Relaxed point defects in Ca2InN (Cmcm)

Each is one defect in a periodic cell, named by the atoms that it adds and removes. Nearby atoms may have rearranged, and its site needn't be the most stable one. Unless it was free, the lattice is the bulk crystal's, which may come from another functional.

One In vacancy (Ca24In11N12), relaxed in r2SCAN:
47
Lattice="0 0 9.9415 5.2265 -10.1518 0 20.9059 -20.3036 0" pbc="T T T"
Ca 22.644 -24.77 1.243
In 19.294 -21.093 1.243
Ca 13.938 -17.862 1.243
Ca 17.42 -17.862 1.243
N 12.195 -16.284 1.243
N 15.679 -16.275 1.243
Ca 10.453 -14.667 1.243
Ca 13.942 -14.618 1.243
In 6.839 -10.941 1.243
Ca 5.226 -7.731 1.243
N 3.485 -6.132 1.243
N 22.648 -24.381 3.735
Ca 20.906 -22.788 3.718
In 15.679 -19.562 3.712
In 19.019 -19.554 3.714
Ca 12.195 -15.858 3.725
Ca 15.679 -15.88 3.725
N 10.453 -14.16 3.662
N 13.937 -14.229 3.735
Ca 8.684 -12.619 3.734
Ca 12.222 -12.619 3.734
In 7.114 -9.402 3.714
Ca 3.485 -5.706 3.725
Ca 22.638 -24.757 6.213
In 19.247 -21.109 6.213
Ca 13.906 -17.836 6.213
Ca 17.453 -17.836 6.213
N 15.679 -16.295 6.213
N 12.175 -16.234 6.213
Ca 10.453 -14.579 6.213
Ca 13.947 -14.605 6.213
In 6.885 -10.957 6.213
In 10.453 -10.945 6.213
Ca 5.226 -7.689 6.213
N 3.504 -6.082 6.213
N 22.648 -24.381 8.692
Ca 20.906 -22.788 8.709
In 15.679 -19.562 8.715
In 19.019 -19.554 8.713
Ca 12.195 -15.858 8.702
Ca 15.679 -15.88 8.702
N 13.937 -14.229 8.692
Ca 8.684 -12.619 8.693
Ca 12.222 -12.619 8.693
In 7.114 -9.402 8.713
Ca 3.485 -5.706 8.702
N 10.453 -14.16 8.765
